Relaxed surfaces of SrNi6Ge4 (P-6m2)

Miller indices refer to the conventional cell with roughly a = 6.9 Å, c = 3.8 Å. A slab's termination, or an adsorbate's site, needn't be the most stable one. Unless it was free, the lattice is the bulk crystal's, which may come from another functional.

A (20-21) slab (16 Ge, 24 Ni and 4 Sr atoms), relaxed in r2SCAN with the first 22 atoms held:
44
Lattice="6.8034 0 0 3.4017 9.6486 0 0 0 23.8432" pbc="T T F"
Ni 6.803 3.016 10.033
Ge 6.803 5.424 10.039
Ni 3.402 0.268 10.469
Ni 5.534 7.384 10.625
Ni 8.073 7.384 10.625
Sr 0 0 10.816
Ni 2.081 4.69 10.99
Ni 4.722 4.69 10.99
Ge 1.999 2.217 11.069
Ge 4.805 2.217 11.069
Ge 3.402 6.727 11.477
Ni 6.803 6.042 12.366
Ge 6.803 8.449 12.372
Ni 3.402 3.293 12.801
Ni 2.132 0.761 12.958
Ni 4.671 0.761 12.958
Sr 6.803 3.025 13.149
Ni 4.722 7.716 13.323
Ni 8.885 7.716 13.323
Ge 1.999 5.243 13.402
Ge 4.805 5.243 13.402
Ge 6.803 0.103 13.81
Ge 6.803 2.515 7.686
Ni 6.803 0.267 8.005
Sr 3.402 6.665 7.987
Ni 5.531 4.35 8.415
Ni 8.076 4.35 8.415
Ni 6.803 6.991 8.405
Ge 5.489 8.954 8.596
Ge 8.117 8.954 8.596
Ni 2.019 1.751 8.781
Ni 4.784 1.751 8.781
Ge 3.402 3.697 8.943
Ge 3.402 1.824 14.757
Ni 6.803 9.067 14.755
Ni 3.402 6.372 14.982
Ni 2.067 3.667 15.194
Ni 4.737 3.667 15.194
Ni 1.319 1.074 15.459
Ni 5.484 1.074 15.459
Ge 4.741 8.319 15.705
Ge 8.866 8.319 15.705
Sr 6.803 6.003 15.88
Ge 6.803 2.886 16.155

A (20-21) slab (16 Ge, 24 Ni and 4 Sr atoms), relaxed in r2SCAN with the first 22 atoms held:
44
Lattice="6.8034 0 0 3.4017 9.6486 0 0 0 23.8432" pbc="T T F"
Ge 6.803 2.515 6.436
Sr 3.402 6.665 6.737
Ni 6.803 0.267 6.755
Ni 5.531 4.35 7.165
Ni 8.076 4.35 7.165
Ni 6.803 6.991 7.155
Ge 5.489 8.954 7.346
Ge 8.117 8.954 7.346
Ni 2.019 1.751 7.531
Ni 4.784 1.751 7.531
Ge 3.402 3.697 7.693
Ni 6.803 3.016 8.783
Ge 6.803 5.424 8.789
Ni 3.402 0.268 9.219
Ni 5.534 7.384 9.375
Ni 8.073 7.384 9.375
Sr 0 0 9.566
Ni 2.081 4.69 9.74
Ni 4.722 4.69 9.74
Ge 1.999 2.217 9.819
Ge 4.805 2.217 9.819
Ge 3.402 6.727 10.227
Ni 6.803 6.028 11.145
Ge 6.803 8.445 11.089
Ni 3.402 3.294 11.55
Ni 2.151 0.745 11.665
Ni 4.652 0.745 11.665
Sr 6.803 3.039 11.896
Ni 4.759 7.705 12.003
Ni 8.847 7.705 12.003
Ge 1.969 5.258 12.259
Ge 4.835 5.258 12.259
Ge 6.803 0.032 12.469
Ge 3.402 1.804 13.484
Ni 6.803 9.052 13.473
Ni 3.402 6.437 13.746
Ni 2.056 3.627 13.962
Ni 4.748 3.627 13.962
Ni 1.306 1.041 14.142
Ni 5.497 1.041 14.142
Ge 4.757 8.319 14.417
Ge 8.85 8.319 14.417
Sr 6.803 5.982 14.721
Ge 6.803 2.838 14.902

A (20-21) slab (16 Ge, 24 Ni and 4 Sr atoms), relaxed in r2SCAN with the first 22 atoms held:
44
Lattice="6.8034 0 0 3.4017 9.6486 0 0 0 23.8432" pbc="T T F"
Ge 6.803 2.886 6.438
Sr 6.803 6.003 6.713
Ge 4.741 8.319 6.888
Ge 8.866 8.319 6.888
Ni 1.319 1.074 7.134
Ni 5.484 1.074 7.134
Ni 2.067 3.667 7.399
Ni 4.737 3.667 7.399
Ni 3.402 6.372 7.612
Ge 3.402 1.824 7.836
Ni 6.803 9.067 7.839
Ge 6.803 0.103 8.783
Ge 1.999 5.243 9.191
Ge 4.805 5.243 9.191
Ni 4.722 7.716 9.27
Ni 8.885 7.716 9.27
Sr 6.803 3.025 9.444
Ni 2.132 0.761 9.636
Ni 4.671 0.761 9.636
Ni 3.402 3.293 9.792
Ni 6.803 6.042 10.227
Ge 6.803 8.449 10.222
Ge 3.402 6.704 11.268
Ge 2.032 2.231 11.481
Ge 4.771 2.231 11.481
Ni 2.1 4.678 11.619
Ni 4.703 4.678 11.619
Sr 3.402 9.631 11.809
Ni 5.519 7.454 11.992
Ni 8.088 7.454 11.992
Ni 3.402 0.27 12.094
Ni 6.803 3.033 12.429
Ge 6.803 5.456 12.477
Ge 3.402 3.715 13.672
Ni 2.023 1.766 13.773
Ni 4.781 1.766 13.773
Ge 5.496 8.968 14.011
Ge 8.11 8.968 14.011
Ni 5.545 4.381 14.114
Ni 8.061 4.381 14.114
Ni 6.803 6.968 14.174
Ni 6.803 0.285 14.595
Sr 3.402 6.68 14.664
Ge 6.803 2.542 14.811

A (20-21) slab with H added as an adsorbate (16 Ge, 1 H, 24 Ni and 4 Sr atoms), relaxed in r2SCAN with the first 22 atoms held:
45
Lattice="6.8034 0 0 3.4017 9.6486 0 0 0 23.8432" pbc="T T F"
Ge 6.803 2.886 6.438
Sr 6.803 6.003 6.713
Ge 4.741 8.319 6.888
Ge 8.866 8.319 6.888
Ni 1.319 1.074 7.134
Ni 5.484 1.074 7.134
Ni 2.067 3.667 7.399
Ni 4.737 3.667 7.399
Ni 3.402 6.372 7.612
Ge 3.402 1.824 7.836
Ni 6.803 9.067 7.839
Ge 6.803 0.103 8.783
Ge 1.999 5.243 9.191
Ge 4.805 5.243 9.191
Ni 4.722 7.716 9.27
Ni 8.885 7.716 9.27
Sr 6.803 3.025 9.444
Ni 2.132 0.761 9.636
Ni 4.671 0.761 9.636
Ni 3.402 3.293 9.792
Ni 6.803 6.042 10.227
Ge 6.803 8.449 10.222
Ge 3.407 6.709 11.276
Ge 2.015 2.236 11.485
Ge 4.766 2.235 11.474
Ni 2.13 4.679 11.616
Ni 4.726 4.68 11.617
Sr 10.193 9.632 11.805
Ni 8.077 7.445 12.034
Ni 5.521 7.454 11.98
Ni 3.4 0.275 12.09
Ni 6.776 3.047 12.444
Ge 6.836 5.444 12.456
Ge 3.485 3.725 13.665
Ni 2.053 1.775 13.775
Ni 4.795 1.762 13.773
Ge 8.074 8.942 14.019
Ge 5.477 8.971 13.984
Ni 8.135 4.325 14.07
Ni 5.621 4.479 14.219
Ni 6.709 6.906 14.216
Ni 6.786 0.268 14.586
Sr 3.382 6.685 14.664
Ge 6.826 2.519 14.79
H 5.792 5.854 15.113

A (20-21) slab with H added as an adsorbate (16 Ge, 1 H, 24 Ni and 4 Sr atoms), relaxed in r2SCAN with the first 22 atoms held:
45
Lattice="6.8034 0 0 3.4017 9.6486 0 0 0 23.8432" pbc="T T F"
Ge 6.803 2.886 6.438
Sr 6.803 6.003 6.713
Ge 4.741 8.319 6.888
Ge 8.866 8.319 6.888
Ni 1.319 1.074 7.134
Ni 5.484 1.074 7.134
Ni 2.067 3.667 7.399
Ni 4.737 3.667 7.399
Ni 3.402 6.372 7.612
Ge 3.402 1.824 7.836
Ni 6.803 9.067 7.839
Ge 6.803 0.103 8.783
Ge 1.999 5.243 9.191
Ge 4.805 5.243 9.191
Ni 4.722 7.716 9.27
Ni 8.885 7.716 9.27
Sr 6.803 3.025 9.444
Ni 2.132 0.761 9.636
Ni 4.671 0.761 9.636
Ni 3.402 3.293 9.792
Ni 6.803 6.042 10.227
Ge 6.803 8.449 10.222
Ge 3.402 6.701 11.276
Ge 2.028 2.23 11.486
Ge 4.775 2.23 11.486
Ni 2.112 4.671 11.639
Ni 4.691 4.671 11.639
Sr 3.402 9.623 11.81
Ni 5.525 7.438 12.004
Ni 8.081 7.438 12.004
Ni 3.402 0.269 12.096
Ni 6.803 3.032 12.442
Ge 6.803 5.417 12.419
Ge 3.402 3.733 13.708
Ni 2.037 1.763 13.785
Ni 4.766 1.763 13.785
Ge 5.51 8.931 14
Ge 8.097 8.931 14
Ni 5.575 4.42 14.187
Ni 8.031 4.42 14.187
Ni 6.803 6.85 14.196
Ni 6.803 0.223 14.595
Sr 3.402 6.686 14.689
Ge 6.803 2.472 14.766
H 6.803 5.432 15.067

A (20-21) slab with N added as an adsorbate (16 Ge, 1 N, 24 Ni and 4 Sr atoms), relaxed in r2SCAN with the first 22 atoms held:
45
Lattice="6.8034 0 0 3.4017 9.6486 0 0 0 23.8432" pbc="T T F"
Ge 6.803 2.515 6.436
Sr 3.402 6.665 6.737
Ni 6.803 0.267 6.755
Ni 5.531 4.35 7.165
Ni 8.076 4.35 7.165
Ni 6.803 6.991 7.155
Ge 5.489 8.954 7.346
Ge 8.117 8.954 7.346
Ni 2.019 1.751 7.531
Ni 4.784 1.751 7.531
Ge 3.402 3.697 7.693
Ni 6.803 3.016 8.783
Ge 6.803 5.424 8.789
Ni 3.402 0.268 9.219
Ni 5.534 7.384 9.375
Ni 8.073 7.384 9.375
Sr 0 0 9.566
Ni 2.081 4.69 9.74
Ni 4.722 4.69 9.74
Ge 1.999 2.217 9.819
Ge 4.805 2.217 9.819
Ge 3.402 6.727 10.227
Ge 6.801 8.442 11.096
Ni 6.813 6.026 11.164
Ni 3.391 3.311 11.527
Ni 2.089 0.713 11.653
Ni 4.59 0.783 11.667
Sr 6.798 3.026 11.968
Ni 4.74 7.72 12.016
Ni 8.837 7.708 12.039
Ge 2 5.247 12.149
Ge 4.849 5.29 12.199
Ge 6.735 0.032 12.464
Ge 3.211 1.816 13.473
Ni 6.772 9.053 13.468
Ni 3.4 6.4 13.812
Ni 5.316 1.073 14.088
Ni 4.314 3.849 14.072
Ni 1.116 1.022 14.19
Ni 1.853 3.447 14.417
Ge 4.76 8.314 14.416
Ge 8.855 8.418 14.467
N 2.831 4.88 14.588
Sr 6.964 5.988 14.706
Ge 6.493 2.809 14.98

A (20-21) slab with N added as an adsorbate (16 Ge, 1 N, 24 Ni and 4 Sr atoms), relaxed in r2SCAN with the first 22 atoms held:
45
Lattice="6.8034 0 0 3.4017 9.6486 0 0 0 23.8432" pbc="T T F"
Ge 6.803 2.515 6.436
Sr 3.402 6.665 6.737
Ni 6.803 0.267 6.755
Ni 5.531 4.35 7.165
Ni 8.076 4.35 7.165
Ni 6.803 6.991 7.155
Ge 5.489 8.954 7.346
Ge 8.117 8.954 7.346
Ni 2.019 1.751 7.531
Ni 4.784 1.751 7.531
Ge 3.402 3.697 7.693
Ni 6.803 3.016 8.783
Ge 6.803 5.424 8.789
Ni 3.402 0.268 9.219
Ni 5.534 7.384 9.375
Ni 8.073 7.384 9.375
Sr 0 0 9.566
Ni 2.081 4.69 9.74
Ni 4.722 4.69 9.74
Ge 1.999 2.217 9.819
Ge 4.805 2.217 9.819
Ge 3.402 6.727 10.227
Ge 6.803 8.443 11.095
Ni 6.803 6.034 11.166
Ni 3.402 3.316 11.547
Ni 2.149 0.745 11.654
Ni 4.654 0.745 11.654
Sr 6.803 3.034 11.932
Ni 4.752 7.718 12.034
Ni 8.855 7.718 12.034
Ge 1.978 5.261 12.185
Ge 4.826 5.261 12.185
Ge 6.803 0.04 12.461
Ge 3.402 1.8 13.455
Ni 6.803 9.059 13.478
Ni 3.402 6.417 13.829
Ni 1.302 1.07 14.129
Ni 5.501 1.07 14.129
Ni 2.155 3.654 14.187
Ni 4.648 3.654 14.187
Ge 4.753 8.381 14.438
Ge 8.854 8.381 14.438
N 3.402 4.838 14.673
Sr 6.803 6.014 14.702
Ge 6.803 2.839 14.931

A (20-21) slab with N added as an adsorbate (16 Ge, 1 N, 24 Ni and 4 Sr atoms), relaxed in r2SCAN with the first 22 atoms held:
45
Lattice="6.8034 0 0 3.4017 9.6486 0 0 0 23.8432" pbc="T T F"
Ge 6.803 2.886 6.438
Sr 6.803 6.003 6.713
Ge 4.741 8.319 6.888
Ge 8.866 8.319 6.888
Ni 1.319 1.074 7.134
Ni 5.484 1.074 7.134
Ni 2.067 3.667 7.399
Ni 4.737 3.667 7.399
Ni 3.402 6.372 7.612
Ge 3.402 1.824 7.836
Ni 6.803 9.067 7.839
Ge 6.803 0.103 8.783
Ge 1.999 5.243 9.191
Ge 4.805 5.243 9.191
Ni 4.722 7.716 9.27
Ni 8.885 7.716 9.27
Sr 6.803 3.025 9.444
Ni 2.132 0.761 9.636
Ni 4.671 0.761 9.636
Ni 3.402 3.293 9.792
Ni 6.803 6.042 10.227
Ge 6.803 8.449 10.222
Ge 3.402 6.692 11.305
Ge 2.028 2.229 11.495
Ge 4.775 2.229 11.495
Ni 2.114 4.655 11.634
Ni 4.69 4.655 11.634
Sr 3.402 9.619 11.802
Ni 5.532 7.425 12.005
Ni 8.075 7.425 12.005
Ni 3.402 0.269 12.092
Ge 6.803 5.396 12.402
Ni 6.803 3.044 12.499
Ge 3.402 3.7 13.696
Ni 2.039 1.725 13.782
Ni 4.765 1.725 13.782
Ge 5.492 8.912 13.966
Ge 8.115 8.912 13.966
Ni 6.803 6.866 14.237
Ni 5.6 4.377 14.295
Ni 8.007 4.377 14.295
Ni 6.803 0.13 14.622
Sr 3.402 6.634 14.683
Ge 6.803 2.354 14.796
N 6.803 5.388 15.207

A (20-21) slab (16 Ge, 24 Ni and 4 Sr atoms), relaxed in r2SCAN with the first 22 atoms held:
44
Lattice="6.8034 0 0 3.4017 9.6486 0 0 0 23.8432" pbc="T T F"
Ge 6.803 2.515 6.436
Sr 3.402 6.665 6.737
Ni 6.803 0.267 6.755
Ni 5.531 4.35 7.165
Ni 8.076 4.35 7.165
Ni 6.803 6.991 7.155
Ge 5.489 8.954 7.346
Ge 8.117 8.954 7.346
Ni 2.019 1.751 7.531
Ni 4.784 1.751 7.531
Ge 3.402 3.697 7.693
Ni 6.803 3.016 8.783
Ge 6.803 5.424 8.789
Ni 3.402 0.268 9.219
Ni 5.534 7.384 9.375
Ni 8.073 7.384 9.375
Sr 0 0 9.566
Ni 2.081 4.69 9.74
Ni 4.722 4.69 9.74
Ge 1.999 2.217 9.819
Ge 4.805 2.217 9.819
Ge 3.402 6.727 10.227
Ni 6.803 6.025 11.145
Ge 6.803 8.444 11.089
Ni 3.403 3.289 11.551
Ni 2.152 0.744 11.664
Ni 4.654 0.743 11.664
Sr 6.804 3.034 11.897
Ni 4.763 7.701 12.004
Ni 8.844 7.7 12.002
Ge 1.968 5.254 12.257
Ge 4.836 5.254 12.258
Ge 6.804 0.026 12.468
Ge 3.405 1.798 13.485
Ni 6.805 9.046 13.472
Ni 3.401 6.43 13.742
Ni 2.06 3.623 13.959
Ni 4.751 3.622 13.961
Ni 1.309 1.037 14.14
Ni 5.5 1.036 14.143
Ge 4.757 8.313 14.415
Ge 8.851 8.312 14.415
Sr 6.803 5.977 14.721
Ge 6.807 2.834 14.901

A (20-21) slab with O added as an adsorbate (16 Ge, 24 Ni, 1 O and 4 Sr atoms), relaxed in r2SCAN with the first 22 atoms held:
45
Lattice="6.8034 0 0 3.4017 9.6486 0 0 0 23.8432" pbc="T T F"
Ge 6.803 2.886 6.438
Sr 6.803 6.003 6.713
Ge 4.741 8.319 6.888
Ge 8.866 8.319 6.888
Ni 1.319 1.074 7.134
Ni 5.484 1.074 7.134
Ni 2.067 3.667 7.399
Ni 4.737 3.667 7.399
Ni 3.402 6.372 7.612
Ge 3.402 1.824 7.836
Ni 6.803 9.067 7.839
Ge 6.803 0.103 8.783
Ge 1.999 5.243 9.191
Ge 4.805 5.243 9.191
Ni 4.722 7.716 9.27
Ni 8.885 7.716 9.27
Sr 6.803 3.025 9.444
Ni 2.132 0.761 9.636
Ni 4.671 0.761 9.636
Ni 3.402 3.293 9.792
Ni 6.803 6.042 10.227
Ge 6.803 8.449 10.222
Ge 3.421 6.71 11.317
Ge 2.004 2.242 11.493
Ge 4.766 2.234 11.475
Ni 2.148 4.688 11.598
Ni 4.748 4.683 11.6
Sr 10.191 9.632 11.795
Ni 5.537 7.452 11.987
Ni 3.411 0.281 12.069
Ni 8.079 7.443 12.052
Ni 6.751 3.055 12.468
Ge 6.861 5.44 12.465
Ge 3.567 3.736 13.649
Ni 4.823 1.737 13.769
Ni 2.091 1.782 13.779
Ge 5.48 9.015 13.934
Ni 8.205 4.278 14.014
Ge 8.103 8.948 14
Ni 5.691 4.519 14.325
Ni 6.691 6.949 14.265
Ni 6.801 0.272 14.585
Ge 6.864 2.522 14.803
Sr 3.394 6.682 14.884
O 5.534 6.026 15.359

A (20-21) slab with O added as an adsorbate (16 Ge, 24 Ni, 1 O and 4 Sr atoms), relaxed in r2SCAN with the first 22 atoms held:
45
Lattice="6.8034 0 0 3.4017 9.6486 0 0 0 23.8432" pbc="T T F"
Ge 6.803 2.515 6.436
Sr 3.402 6.665 6.737
Ni 6.803 0.267 6.755
Ni 5.531 4.35 7.165
Ni 8.076 4.35 7.165
Ni 6.803 6.991 7.155
Ge 5.489 8.954 7.346
Ge 8.117 8.954 7.346
Ni 2.019 1.751 7.531
Ni 4.784 1.751 7.531
Ge 3.402 3.697 7.693
Ni 6.803 3.016 8.783
Ge 6.803 5.424 8.789
Ni 3.402 0.268 9.219
Ni 5.534 7.384 9.375
Ni 8.073 7.384 9.375
Sr 0 0 9.566
Ni 2.081 4.69 9.74
Ni 4.722 4.69 9.74
Ge 1.999 2.217 9.819
Ge 4.805 2.217 9.819
Ge 3.402 6.727 10.227
Ni 6.791 6.018 11.149
Ge 6.803 8.444 11.088
Ni 4.678 0.719 11.647
Ni 3.42 3.314 11.577
Ni 2.162 0.757 11.668
Sr 6.78 3.029 11.921
Ni 4.767 7.699 11.981
Ni 8.845 7.712 11.999
Ge 4.81 5.268 12.223
Ge 1.938 5.268 12.262
Ge 0.027 0.02 12.454
Ge 3.456 1.785 13.446
Ni 6.839 9.048 13.481
Ni 3.401 6.44 13.724
Ni 2.1 3.617 13.915
Ni 4.655 3.708 14.031
Ni 1.369 0.989 14.135
Ni 5.552 1.043 14.123
Ge 4.78 8.293 14.396
Ge 8.876 8.318 14.42
Sr 6.808 5.967 14.789
Ge 6.987 2.744 15.011
O 5.772 3.994 15.512
